Relaxed structures from a DFT study of Al(Me-amd)(C2H5) adsorbed on Al/Ir-terminated IrAl(110)

They can include metastable forms and reference structures, such as a clean host or a free molecule. Learned potentials proposed many of the starting structures, and made any amorphous part.

A slab (Al33C6H14Ir32N2), relaxed in rev-vdW-DF2 with the first 32 atoms held:
87
Lattice="10.4141 0 0 -3.4714 9.8185 0 0 0 25" pbc="T T F"
Ir 0.868 1.227 6
Al 3.471 1.227 6
Ir 6.075 1.227 6
Al 8.678 1.227 6
Al 0 3.682 6
Ir 2.603 3.682 6
Al 5.207 3.682 6
Ir 7.81 3.682 6
Ir -0.868 6.136 6
Al 1.736 6.136 6
Ir 4.339 6.136 6
Al 6.943 6.136 6
Al -1.736 8.591 6
Ir 0.868 8.591 6
Al 3.471 8.591 6
Ir 6.075 8.591 6
Al 0 0 8.126
Ir 2.603 0 8.126
Al 5.207 0 8.126
Ir 7.81 0 8.126
Ir -0.868 2.455 8.126
Al 1.736 2.455 8.126
Ir 4.339 2.455 8.126
Al 6.943 2.455 8.126
Al -1.736 4.909 8.126
Ir 0.868 4.909 8.126
Al 3.471 4.909 8.126
Ir 6.075 4.909 8.126
Ir -2.603 7.364 8.126
Al 0 7.364 8.126
Ir 2.603 7.364 8.126
Al 5.207 7.364 8.126
Ir 0.873 1.229 10.22
Ir 6.05 1.247 10.197
Al 8.66 1.217 10.237
Ir 2.581 3.686 10.232
Ir 7.802 3.691 10.192
Ir -0.828 6.108 10.225
Ir 4.34 6.141 10.195
Ir 0.857 8.597 10.2
Ir 6.079 8.585 10.193
Al 3.458 1.232 10.31
Al -0.002 3.677 10.317
Al 5.21 3.7 10.26
Al 1.739 6.132 10.295
Al 6.952 6.139 10.273
Al -1.736 8.586 10.271
Al 3.476 8.606 10.254
Ir 7.811 0.016 12.27
Ir 9.432 2.407 12.252
Ir 4.314 2.484 12.335
Ir 6.074 4.92 12.281
Ir -2.601 7.369 12.277
Ir 2.636 7.399 12.26
Ir 2.606 0.031 12.365
Al 5.234 0.011 12.446
Al 3.493 4.914 12.43
Ir 0.825 4.962 12.435
Al 8.647 4.897 12.486
Al -0.012 7.43 12.452
Al 5.22 7.393 12.526
Al 6.939 9.794 12.477
Al 6.868 2.439 12.571
Al 1.581 2.463 12.611
Al 3.368 1.454 14.384
N 1.278 4.825 14.548
N 1.603 2.495 14.663
H 2.011 6.791 14.738
H 0.799 0.566 15.014
H 0.281 6.585 15.101
H -0.374 1.896 15.236
C 1.275 6.129 15.228
C 1.591 3.768 15.25
C 0.671 1.589 15.401
H 6.162 0.526 15.598
H 1.636 8.932 15.621
C 5.322 0.061 16.139
C 4.091 0.977 16.173
H 1.498 6.068 16.299
H 0.886 1.566 16.48
H 4.348 1.918 16.694
C 1.972 3.856 16.713
H 3.286 0.506 16.769
H 2.817 4.547 16.843
H 2.286 2.876 17.083
H 2.214 9.626 17.15
H 1.143 4.216 17.341

A slab (Al33C6H14Ir32N2), relaxed in rev-vdW-DF2 with the first 32 atoms held:
87
Lattice="10.4141 0 0 -3.4714 9.8185 0 0 0 25" pbc="T T F"
Ir 0.868 1.227 6
Al 3.471 1.227 6
Ir 6.075 1.227 6
Al 8.678 1.227 6
Al 0 3.682 6
Ir 2.603 3.682 6
Al 5.207 3.682 6
Ir 7.81 3.682 6
Ir -0.868 6.136 6
Al 1.736 6.136 6
Ir 4.339 6.136 6
Al 6.943 6.136 6
Al -1.736 8.591 6
Ir 0.868 8.591 6
Al 3.471 8.591 6
Ir 6.075 8.591 6
Al 0 0 8.126
Ir 2.603 0 8.126
Al 5.207 0 8.126
Ir 7.81 0 8.126
Ir -0.868 2.455 8.126
Al 1.736 2.455 8.126
Ir 4.339 2.455 8.126
Al 6.943 2.455 8.126
Al -1.736 4.909 8.126
Ir 0.868 4.909 8.126
Al 3.471 4.909 8.126
Ir 6.075 4.909 8.126
Ir -2.603 7.364 8.126
Al 0 7.364 8.126
Ir 2.603 7.364 8.126
Al 5.207 7.364 8.126
Ir 0.865 1.229 10.247
Ir 6.076 1.229 10.191
Ir 2.595 3.683 10.214
Ir 7.839 3.661 10.195
Ir -0.87 6.134 10.191
Ir 4.342 6.135 10.192
Al 1.738 6.154 10.248
Ir 0.853 8.602 10.183
Al 3.456 8.583 10.249
Ir 6.071 8.598 10.214
Al 3.475 1.243 10.275
Al 8.69 1.23 10.31
Al 0 3.669 10.312
Al 5.217 3.686 10.259
Al 6.942 6.125 10.258
Al -1.75 8.582 10.275
Ir 4.362 2.485 12.267
Ir 6.082 4.904 12.268
Ir 0.879 4.988 12.255
Ir 7.788 7.332 12.266
Ir 2.594 7.369 12.266
Ir -0.863 9.815 12.298
Ir 4.27 9.782 12.255
Ir 9.512 2.476 12.403
Al 6.94 2.453 12.483
Al -1.735 4.91 12.481
Al 3.494 4.939 12.501
Al 5.186 7.332 12.501
Al -0.007 7.409 12.521
Al 1.692 9.809 12.522
Al 1.774 2.512 12.618
Al 6.904 9.764 12.623
C -0.135 1.937 14.397
N -0.017 0.429 14.529
N 1.323 2.333 14.519
Al 1.942 0.472 14.662
H 1.232 4.387 15.116
H 4.948 9.651 15.093
H 8.367 2.203 15.379
C 1.693 3.428 15.42
H 2.785 3.561 15.364
H -1.025 3.652 15.375
H 6.24 8.462 15.367
C 6.001 9.537 15.416
C 9.401 2.559 15.47
H 1.33 9.082 15.499
H 4.756 0.95 16.037
C -0.614 9.693 16.31
C 0.92 9.755 16.272
H 9.564 0.043 16.465
H -0.646 2.302 16.481
H 1.427 3.216 16.468
H -0.944 8.66 16.526
H 2.472 0.491 17.144
H 1.375 9.457 17.231

A slab (Al33C6H14Ir32N2), relaxed in rev-vdW-DF2 with the first 32 atoms held:
87
Lattice="10.4141 0 0 -3.4714 9.8185 0 0 0 25" pbc="T T F"
Ir 0.868 1.227 6
Al 3.471 1.227 6
Ir 6.075 1.227 6
Al 8.678 1.227 6
Al 0 3.682 6
Ir 2.603 3.682 6
Al 5.207 3.682 6
Ir 7.81 3.682 6
Ir -0.868 6.136 6
Al 1.736 6.136 6
Ir 4.339 6.136 6
Al 6.943 6.136 6
Al -1.736 8.591 6
Ir 0.868 8.591 6
Al 3.471 8.591 6
Ir 6.075 8.591 6
Al 0 0 8.126
Ir 2.603 0 8.126
Al 5.207 0 8.126
Ir 7.81 0 8.126
Ir -0.868 2.455 8.126
Al 1.736 2.455 8.126
Ir 4.339 2.455 8.126
Al 6.943 2.455 8.126
Al -1.736 4.909 8.126
Ir 0.868 4.909 8.126
Al 3.471 4.909 8.126
Ir 6.075 4.909 8.126
Ir -2.603 7.364 8.126
Al 0 7.364 8.126
Ir 2.603 7.364 8.126
Al 5.207 7.364 8.126
Ir 0.883 1.21 10.199
Ir 6.045 1.249 10.22
Ir 2.636 3.66 10.218
Ir 7.807 3.687 10.191
Ir -0.867 6.134 10.199
Ir 4.345 6.134 10.192
Ir 0.846 8.6 10.201
Ir 6.074 8.591 10.201
Al 3.475 1.232 10.318
Al 8.68 1.226 10.265
Al 0.001 3.68 10.277
Al 5.213 3.691 10.318
Al 1.736 6.139 10.264
Al 6.946 6.141 10.266
Al -1.747 8.575 10.281
Al 3.47 8.592 10.281
Ir 7.817 0.017 12.282
Ir 9.535 2.44 12.272
Ir 0.888 4.92 12.276
Ir 6.114 4.957 12.295
Ir 2.602 7.345 12.276
Ir 7.802 7.345 12.285
Ir 2.611 0.005 12.368
Al 1.68 2.449 12.437
Ir 4.345 2.453 12.438
Al 6.968 2.486 12.445
Al 3.497 4.935 12.44
Al 1.752 9.759 12.437
Al -1.704 4.904 12.53
Al -0.004 7.367 12.528
Al 5.197 7.387 12.535
Al -3.459 9.815 12.529
Al 2.939 0.68 14.692
N 4.246 2.232 14.736
H 6.188 1.498 15.058
H 6.062 3.269 15.222
N 2.103 2.396 15.314
C 3.247 3.038 15.286
C 5.546 2.314 15.421
H -0.518 7.364 15.433
H 0.024 2.354 15.501
H 0.704 3.991 15.453
H 4.425 4.828 15.457
H 2.657 5.076 15.568
H 1.149 7.914 15.672
C 0.872 2.97 15.832
C 3.487 4.403 15.837
C 0.139 7.932 16.116
C -0.377 9.361 16.314
H 5.418 2.192 16.512
H -1.383 9.334 16.773
H 0.894 2.99 16.935
H 3.536 4.361 16.939
H 3.733 0.086 17.037
H 0.184 7.363 17.061

A slab (Al33C6H14Ir32N2), relaxed in rev-vdW-DF2 with the first 32 atoms held:
87
Lattice="10.4141 0 0 -3.4714 9.8185 0 0 0 25" pbc="T T F"
Ir 0.868 1.227 6
Al 3.471 1.227 6
Ir 6.075 1.227 6
Al 8.678 1.227 6
Al 0 3.682 6
Ir 2.603 3.682 6
Al 5.207 3.682 6
Ir 7.81 3.682 6
Ir -0.868 6.136 6
Al 1.736 6.136 6
Ir 4.339 6.136 6
Al 6.943 6.136 6
Al -1.736 8.591 6
Ir 0.868 8.591 6
Al 3.471 8.591 6
Ir 6.075 8.591 6
Al 0 0 8.126
Ir 2.603 0 8.126
Al 5.207 0 8.126
Ir 7.81 0 8.126
Ir -0.868 2.455 8.126
Al 1.736 2.455 8.126
Ir 4.339 2.455 8.126
Al 6.943 2.455 8.126
Al -1.736 4.909 8.126
Ir 0.868 4.909 8.126
Al 3.471 4.909 8.126
Ir 6.075 4.909 8.126
Ir -2.603 7.364 8.126
Al 0 7.364 8.126
Ir 2.603 7.364 8.126
Al 5.207 7.364 8.126
Ir 0.88 1.211 10.186
Al 8.683 1.23 10.249
Ir 2.646 3.652 10.234
Ir 7.81 3.692 10.19
Ir -0.866 6.132 10.201
Ir 4.346 6.134 10.19
Ir 0.851 8.605 10.211
Ir 6.074 8.585 10.189
Al 3.487 1.23 10.327
Ir 6.029 1.255 10.253
Al 0.005 3.68 10.274
Al 5.213 3.69 10.317
Al 1.732 6.139 10.255
Al 6.944 6.138 10.257
Al -1.75 8.565 10.251
Al 3.46 8.598 10.281
Ir 7.844 0.025 12.257
Ir 9.533 2.443 12.271
Ir 0.898 4.911 12.275
Ir 6.113 4.965 12.291
Ir 2.591 7.343 12.265
Ir 7.8 7.346 12.271
Ir -0.898 9.796 12.316
Al 1.664 2.432 12.402
Al 6.98 2.486 12.395
Al 3.502 4.95 12.43
Ir 4.365 2.448 12.516
Al -1.696 4.909 12.528
Al 0.004 7.368 12.518
Al 5.195 7.395 12.514
Al -3.463 9.816 12.532
Al 1.785 9.716 12.727
N 5.078 0.436 14.622
Al 3.071 0.46 14.644
C 5.086 1.905 14.559
N 3.751 2.355 14.623
H 7.157 2.258 15.095
H 6.135 3.714 15.124
H 2.347 3.814 15.168
H 4.033 4.399 15.2
C 6.152 2.637 15.336
C 3.383 3.533 15.407
H 3.492 9.784 15.523
H 2.256 8.515 15.567
H -3.093 8.9 15.552
C 2.414 9.6 15.664
H 0.22 0.788 15.998
C -2.78 9.654 16.294
H 5.99 2.481 16.419
C -1.249 9.768 16.356
H 3.446 3.287 16.482
H 5.587 0.091 16.68
H -0.815 8.799 16.668
H 2.521 0.674 17.136
H -3.219 9.36 17.262

A slab (Al33C6H14Ir32N2), relaxed in rev-vdW-DF2 with the first 32 atoms held:
87
Lattice="10.4141 0 0 -3.4714 9.8185 0 0 0 25" pbc="T T F"
Ir 0.868 1.227 6
Al 3.471 1.227 6
Ir 6.075 1.227 6
Al 8.678 1.227 6
Al 0 3.682 6
Ir 2.603 3.682 6
Al 5.207 3.682 6
Ir 7.81 3.682 6
Ir -0.868 6.136 6
Al 1.736 6.136 6
Ir 4.339 6.136 6
Al 6.943 6.136 6
Al -1.736 8.591 6
Ir 0.868 8.591 6
Al 3.471 8.591 6
Ir 6.075 8.591 6
Al 0 0 8.126
Ir 2.603 0 8.126
Al 5.207 0 8.126
Ir 7.81 0 8.126
Ir -0.868 2.455 8.126
Al 1.736 2.455 8.126
Ir 4.339 2.455 8.126
Al 6.943 2.455 8.126
Al -1.736 4.909 8.126
Ir 0.868 4.909 8.126
Al 3.471 4.909 8.126
Ir 6.075 4.909 8.126
Ir -2.603 7.364 8.126
Al 0 7.364 8.126
Ir 2.603 7.364 8.126
Al 5.207 7.364 8.126
Ir 0.872 1.223 10.193
Ir 6.063 1.232 10.215
Ir 2.619 3.68 10.203
Ir 7.804 3.682 10.2
Ir -0.871 6.135 10.189
Ir 4.35 6.127 10.192
Ir 0.858 8.604 10.216
Ir 6.083 8.586 10.194
Al 3.481 1.229 10.307
Al 8.68 1.23 10.255
Al -0.003 3.687 10.274
Al 5.21 3.678 10.281
Al 1.724 6.146 10.252
Al 6.947 6.134 10.28
Al -1.733 8.57 10.259
Al 3.47 8.595 10.27
Ir 2.607 7.332 12.241
Ir 2.579 0.002 12.313
Ir 7.843 0.009 12.26
Ir 9.522 2.453 12.272
Ir 6.071 4.902 12.287
Ir 0.857 4.97 12.265
Ir -2.563 7.365 12.28
Ir 4.323 2.42 12.377
Al 1.685 2.504 12.422
Al 0.015 0.011 12.526
Al 6.916 2.44 12.499
Al -1.72 4.924 12.488
Al 3.474 4.876 12.521
Al 5.22 7.369 12.477
Al 1.817 9.746 12.685
Al 0.029 7.478 12.943
Al 3.478 1.055 14.38
N 0.392 7.62 14.907
N 1.58 9.645 14.876
H 6.13 1.614 15.089
H -1.096 6.184 15.193
H 7.086 0.17 15.471
H 0.745 2.28 15.53
C 1.233 8.453 15.487
C 6.087 0.625 15.569
H 1.959 3.556 15.67
H 0.519 5.628 15.679
C -0.158 6.498 15.676
C 2.728 1.561 16.146
C 1.612 2.613 16.125
H 2.363 0.626 16.613
H 5.848 0.783 16.631
H -0.398 6.787 16.709
H 2.956 8.258 16.737
H 3.564 1.911 16.78
C 1.868 8.114 16.81
H 1.24 2.852 17.137
H 1.683 7.076 17.096
H 1.507 8.773 17.616
